Relaxed structures from a DFT study of Ni(CH3N(CH2)CH2CH2N(CH3)CH3) adsorbed on Al/Ni-terminated NiAl(110)

They can include metastable forms and reference structures, such as a clean host or a free molecule. Learned potentials proposed many of the starting structures, and made any amorphous part.

A slab (Al32C6H15N2Ni33), relaxed in rev-vdW-DF2 with the first 32 atoms held:
88
Lattice="9.9787 0 0 -3.3262 9.408 0 0 0 25" pbc="T T F"
Ni 0 0 6
Al 2.495 0 6
Ni 4.989 0 6
Al 7.484 0 6
Al -0.832 2.352 6
Ni 1.663 2.352 6
Al 4.158 2.352 6
Ni 6.652 2.352 6
Ni -1.663 4.704 6
Al 0.832 4.704 6
Ni 3.326 4.704 6
Al 5.821 4.704 6
Al -2.495 7.056 6
Ni 0 7.056 6
Al 2.495 7.056 6
Ni 4.989 7.056 6
Al 0.832 1.176 8.037
Ni 3.326 1.176 8.037
Al 5.821 1.176 8.037
Ni 8.316 1.176 8.037
Ni 0 3.528 8.037
Al 2.495 3.528 8.037
Ni 4.989 3.528 8.037
Al 7.484 3.528 8.037
Al -0.832 5.88 8.037
Ni 1.663 5.88 8.037
Al 4.158 5.88 8.037
Ni 6.653 5.88 8.037
Ni -1.663 8.232 8.037
Al 0.832 8.232 8.037
Ni 3.326 8.232 8.037
Al 5.821 8.232 8.037
Al -0.827 2.352 10.046
Ni 1.666 2.354 10.012
Ni 6.651 2.36 10.029
Ni -1.657 4.702 10.029
Al 0.832 4.699 10.041
Ni 3.334 4.692 10.021
Al 5.83 4.72 10.038
Al 7.474 7.046 10.043
Ni -0.005 7.055 10.031
Ni 4.967 7.074 10.046
Ni -3.313 9.404 10.027
Al 2.512 0.022 10.127
Ni 4.964 0.013 10.051
Al 7.478 0.001 10.075
Al 4.143 2.326 10.126
Al 2.491 7.06 10.068
Ni 8.37 1.196 11.989
Ni 0.029 3.517 11.972
Ni 5.046 3.607 11.962
Ni 1.663 5.816 11.978
Ni 6.652 5.881 11.995
Ni -1.714 8.157 11.971
Ni 3.318 8.218 12.047
Al 0.856 1.166 12.101
Al 5.891 1.238 12.094
Al 2.526 3.502 12.112
Al 4.159 5.882 12.141
Al 0.793 8.15 12.114
Al 7.52 3.542 12.166
Al -0.834 5.847 12.168
Al 5.813 8.234 12.158
Ni 3.352 1.141 12.389
Ni 1.894 9.273 13.845
C 2.9 1.341 14.343
H 4.934 2.932 14.448
H 2.189 0.543 14.599
H 2.473 2.3 14.692
H 2.183 6.281 14.705
H 4.302 7.362 14.888
N 4.17 1.067 15.063
C 4.867 2.332 15.369
H 0.739 6.973 15.461
C 1.827 6.865 15.565
N 2.484 8.19 15.562
H 4.449 8.974 15.625
H 5.889 2.149 15.729
C 3.942 8.003 15.703
H 4.298 2.899 16.132
H -0.098 8.892 16.063
C 3.979 0.255 16.29
H 2.055 6.326 16.507
H 4.183 7.53 16.676
C 1.97 9.018 16.681
H 6.047 0.382 16.902
H 3.581 0.879 17.116
H 1.849 8.405 17.595

A slab (Al32C6H15N2Ni33), relaxed in rev-vdW-DF2 with the first 32 atoms held:
88
Lattice="9.9787 0 0 -3.3262 9.408 0 0 0 25" pbc="T T F"
Ni 0 0 6
Al 2.495 0 6
Ni 4.989 0 6
Al 7.484 0 6
Al -0.832 2.352 6
Ni 1.663 2.352 6
Al 4.158 2.352 6
Ni 6.652 2.352 6
Ni -1.663 4.704 6
Al 0.832 4.704 6
Ni 3.326 4.704 6
Al 5.821 4.704 6
Al -2.495 7.056 6
Ni 0 7.056 6
Al 2.495 7.056 6
Ni 4.989 7.056 6
Al 0.832 1.176 8.037
Ni 3.326 1.176 8.037
Al 5.821 1.176 8.037
Ni 8.316 1.176 8.037
Ni 0 3.528 8.037
Al 2.495 3.528 8.037
Ni 4.989 3.528 8.037
Al 7.484 3.528 8.037
Al -0.832 5.88 8.037
Ni 1.663 5.88 8.037
Al 4.158 5.88 8.037
Ni 6.653 5.88 8.037
Ni -1.663 8.232 8.037
Al 0.832 8.232 8.037
Ni 3.326 8.232 8.037
Al 5.821 8.232 8.037
Ni 4.985 0.007 10.036
Al 7.475 0.007 10.048
Ni 1.667 2.344 10.038
Ni 6.643 2.343 10.032
Ni -1.633 4.711 10.017
Al 0.848 4.691 10.042
Al 5.847 4.73 10.02
Ni -0.008 7.044 10.014
Al -2.493 7.063 10.031
Al -0.839 9.395 10.047
Ni 6.633 9.399 10.022
Al 4.147 2.341 10.076
Al 9.143 2.346 10.059
Ni 3.355 4.729 10.109
Ni 4.974 7.05 10.079
Al 2.498 7.056 10.075
Ni 5.074 3.591 11.914
Ni 6.689 5.912 11.948
Ni 3.285 1.081 12.03
Ni 8.277 1.167 11.992
Ni 0.016 3.525 11.979
Ni 1.642 5.845 11.956
Ni -1.68 8.202 11.976
Ni 3.325 8.284 11.974
Al 0.802 1.158 12.121
Al 7.51 3.532 12.111
Al 0.833 8.196 12.121
Al 5.759 1.22 12.234
Al 2.51 3.478 12.162
Al -0.823 5.871 12.171
Al 5.818 8.241 12.165
Al 4.177 5.888 12.456
Ni 4.08 2.618 13.812
H 6.293 4.892 14.459
C 3.847 5.607 14.477
H 2.749 5.608 14.581
H 1.906 0.535 14.8
N 4.352 4.304 15.021
H 0.703 8.997 14.969
H 4.232 6.439 15.105
C 5.789 4.461 15.334
H 1.542 2.166 15.407
C 2.133 1.259 15.593
N 3.58 1.563 15.562
H 6.263 3.495 15.559
C 4.328 0.303 15.747
H 5.407 0.489 15.652
H 2.532 4.035 16.025
C 3.604 3.932 16.248
H 5.915 5.147 16.196
H 1.853 0.83 16.576
C 3.925 2.507 16.656
H 0.788 9.273 16.743
H 4.999 2.403 16.865
H 3.842 4.634 17.073
H 3.383 2.236 17.584

A slab (Al32C6H15N2Ni33), relaxed in rev-vdW-DF2 with the first 32 atoms held:
88
Lattice="9.9787 0 0 -3.3262 9.408 0 0 0 25" pbc="T T F"
Ni 0 0 6
Al 2.495 0 6
Ni 4.989 0 6
Al 7.484 0 6
Al -0.832 2.352 6
Ni 1.663 2.352 6
Al 4.158 2.352 6
Ni 6.652 2.352 6
Ni -1.663 4.704 6
Al 0.832 4.704 6
Ni 3.326 4.704 6
Al 5.821 4.704 6
Al -2.495 7.056 6
Ni 0 7.056 6
Al 2.495 7.056 6
Ni 4.989 7.056 6
Al 0.832 1.176 8.037
Ni 3.326 1.176 8.037
Al 5.821 1.176 8.037
Ni 8.316 1.176 8.037
Ni 0 3.528 8.037
Al 2.495 3.528 8.037
Ni 4.989 3.528 8.037
Al 7.484 3.528 8.037
Al -0.832 5.88 8.037
Ni 1.663 5.88 8.037
Al 4.158 5.88 8.037
Ni 6.653 5.88 8.037
Ni -1.663 8.232 8.037
Al 0.832 8.232 8.037
Ni 3.326 8.232 8.037
Al 5.821 8.232 8.037
Ni 9.97 0.001 10.036
Al 4.174 2.34 10.043
Al -0.823 2.362 10.048
Ni 1.671 2.363 10.014
Ni 6.661 2.351 10.039
Ni -1.661 4.725 10.022
Al 0.825 4.699 10.031
Ni 3.33 4.673 10.017
Al 2.479 7.024 10.023
Ni 4.995 7.069 10.031
Al 7.475 7.062 10.048
Al 7.491 0.014 10.073
Al 5.825 4.71 10.057
Ni 0.002 7.073 10.08
Al -0.831 9.405 10.075
Ni 1.649 9.373 10.108
Ni 1.645 5.832 11.947
Ni 3.303 8.139 11.913
Ni 3.35 1.205 11.957
Ni 8.385 1.239 12.031
Ni 4.998 3.516 11.978
Ni 0.023 3.553 11.976
Ni 6.649 5.918 11.991
Ni -1.711 8.215 11.975
Al 0.864 1.184 12.122
Al 7.492 3.559 12.12
Al 4.164 5.855 12.108
Al 5.868 1.179 12.163
Al 2.506 3.521 12.171
Al -0.84 5.878 12.164
Al 5.762 8.274 12.238
Al 0.834 8.21 12.454
Ni 3.866 9.402 13.818
H 2.502 6.537 14.435
C 0.986 8.59 14.48
H 3.936 0.213 14.595
H 8.299 2.8 14.816
H -0.001 1.206 14.964
N 2.382 8.554 15.025
H 0.333 7.938 15.099
C 2.726 7.146 15.322
H 6.648 2.506 15.407
N 7.986 0.854 15.562
C 7.71 2.307 15.601
H 3.794 7.031 15.555
H 6.356 8.991 15.64
C 9.438 0.65 15.741
H 5.313 0.92 16.068
H 2.117 6.779 16.173
C 2.476 9.363 16.266
H 7.991 2.724 16.589
C 7.252 0.167 16.655
H -0.216 1.011 16.738
H 4.418 8.609 16.834
H 1.92 8.872 17.091
H 7.323 0.751 17.594

A slab (Al32C6H15N2Ni33), relaxed in rev-vdW-DF2 with the first 32 atoms held:
88
Lattice="9.9787 0 0 -3.3262 9.408 0 0 0 25" pbc="T T F"
Ni 0 0 6
Al 2.495 0 6
Ni 4.989 0 6
Al 7.484 0 6
Al -0.832 2.352 6
Ni 1.663 2.352 6
Al 4.158 2.352 6
Ni 6.652 2.352 6
Ni -1.663 4.704 6
Al 0.832 4.704 6
Ni 3.326 4.704 6
Al 5.821 4.704 6
Al -2.495 7.056 6
Ni 0 7.056 6
Al 2.495 7.056 6
Ni 4.989 7.056 6
Al 0.832 1.176 8.037
Ni 3.326 1.176 8.037
Al 5.821 1.176 8.037
Ni 8.316 1.176 8.037
Ni 0 3.528 8.037
Al 2.495 3.528 8.037
Ni 4.989 3.528 8.037
Al 7.484 3.528 8.037
Al -0.832 5.88 8.037
Ni 1.663 5.88 8.037
Al 4.158 5.88 8.037
Ni 6.653 5.88 8.037
Ni -1.663 8.232 8.037
Al 0.832 8.232 8.037
Ni 3.326 8.232 8.037
Al 5.821 8.232 8.037
Ni 0.008 0.02 10.02
Al 7.491 0.006 10.05
Al 4.148 2.327 10.032
Ni 6.665 2.365 10.023
Ni 8.307 4.704 10.04
Al 2.504 7.044 10.046
Ni 0.001 7.061 10.02
Ni 4.991 7.051 10.034
Al -0.837 9.403 10.031
Ni 1.665 9.381 10.018
Al -0.831 2.359 10.052
Ni 1.673 2.373 10.083
Al 0.83 4.7 10.071
Ni 3.314 4.67 10.112
Al 5.829 4.717 10.054
Al -2.491 7.057 10.06
Ni 3.314 1.129 11.945
Ni 5.023 3.458 11.911
Ni 8.325 1.204 11.987
Ni -0.028 3.52 11.983
Ni 1.667 5.896 11.959
Ni 6.674 5.89 12.034
Ni 3.333 8.231 11.97
Ni -1.643 8.255 11.975
Al 5.838 1.156 12.093
Al -0.822 5.885 12.147
Al 5.831 8.255 12.093
Al 0.832 1.177 12.163
Al 7.453 3.55 12.246
Al 4.177 5.9 12.164
Al 0.842 8.221 12.165
Al 2.525 3.523 12.477
Ni 5.411 4.718 13.851
H 4.082 1.674 14.28
C 2.7 3.836 14.52
H 2.422 4.894 14.668
H 7 7.459 14.769
H 5.255 7.805 14.924
H 1.981 3.225 15.109
N 4.079 3.631 15.079
C 4.309 2.181 15.229
C 6.113 7.305 15.397
H 5.358 1.981 15.496
H 7.897 5.451 15.535
N 5.836 5.862 15.522
H 3.816 6.284 15.847
H 3.641 1.768 16.011
C 7.013 5.215 16.141
H 6.897 4.124 16.161
C 4.608 5.697 16.338
C 4.209 4.242 16.432
H 6.285 7.751 16.397
H 4.974 3.68 16.99
H 3.259 4.136 16.988
H 7.167 5.585 17.175
H 4.761 6.115 17.355

A slab (Al32C6H15N2Ni33), relaxed in rev-vdW-DF2 with the first 32 atoms held:
88
Lattice="9.9787 0 0 -3.3262 9.408 0 0 0 25" pbc="T T F"
Ni 0 0 6
Al 2.495 0 6
Ni 4.989 0 6
Al 7.484 0 6
Al -0.832 2.352 6
Ni 1.663 2.352 6
Al 4.158 2.352 6
Ni 6.652 2.352 6
Ni -1.663 4.704 6
Al 0.832 4.704 6
Ni 3.326 4.704 6
Al 5.821 4.704 6
Al -2.495 7.056 6
Ni 0 7.056 6
Al 2.495 7.056 6
Ni 4.989 7.056 6
Al 0.832 1.176 8.037
Ni 3.326 1.176 8.037
Al 5.821 1.176 8.037
Ni 8.316 1.176 8.037
Ni 0 3.528 8.037
Al 2.495 3.528 8.037
Ni 4.989 3.528 8.037
Al 7.484 3.528 8.037
Al -0.832 5.88 8.037
Ni 1.663 5.88 8.037
Al 4.158 5.88 8.037
Ni 6.653 5.88 8.037
Ni -1.663 8.232 8.037
Al 0.832 8.232 8.037
Ni 3.326 8.232 8.037
Al 5.821 8.232 8.037
Ni 1.665 2.357 10.039
Ni -1.655 4.703 10.011
Al 0.839 4.717 10.043
Ni 3.332 4.7 10.019
Al 5.824 4.683 10.043
Ni -0.007 7.071 10.036
Ni 4.99 7.05 10.042
Ni -3.32 9.402 10.021
Ni 1.667 9.404 10.03
Al 2.495 0.005 10.069
Al -0.826 2.337 10.086
Ni 6.682 2.318 10.062
Al 4.171 2.35 10.055
Al -2.491 7.059 10.071
Al 2.49 7.05 10.052
Al 4.17 9.402 10.086
Ni 3.354 1.193 11.989
Ni 5.006 3.518 11.992
Ni 0.033 3.583 11.965
Ni 6.641 5.834 11.962
Ni 1.658 5.882 11.991
Ni 3.287 8.19 11.986
Ni -1.67 8.255 12.023
Al 0.869 1.216 12.15
Ni 8.328 1.157 12.088
Al 7.502 3.536 12.111
Al -0.84 5.89 12.132
Al 5.79 8.172 12.139
Al 5.822 1.161 12.151
Al 2.517 3.541 12.154
Al 4.146 5.853 12.154
Al 0.822 8.235 12.155
Ni 9.758 0.096 13.94
H 8.116 2.117 14.526
H 6.846 6.3 14.535
H 0.159 3.306 14.57
H -1.148 7.582 14.722
C 8.584 1.234 14.967
H 5.356 6.81 15.367
C 6.452 6.776 15.445
H 7.864 0.625 15.531
N -0.168 1.522 15.629
C 0.314 2.897 15.581
C -1.521 8.086 15.624
N 6.984 8.146 15.558
H -1.093 9.097 15.635
H 1.392 2.923 15.801
H -0.224 3.534 16.311
H 6.74 6.17 16.328
H -1.194 7.527 16.525
H 5.35 8.606 16.773
C 6.439 8.758 16.785
C 0.113 0.832 16.881
H 1.178 0.987 17.118
H 9.505 1.271 17.716
H 6.83 8.238 17.683
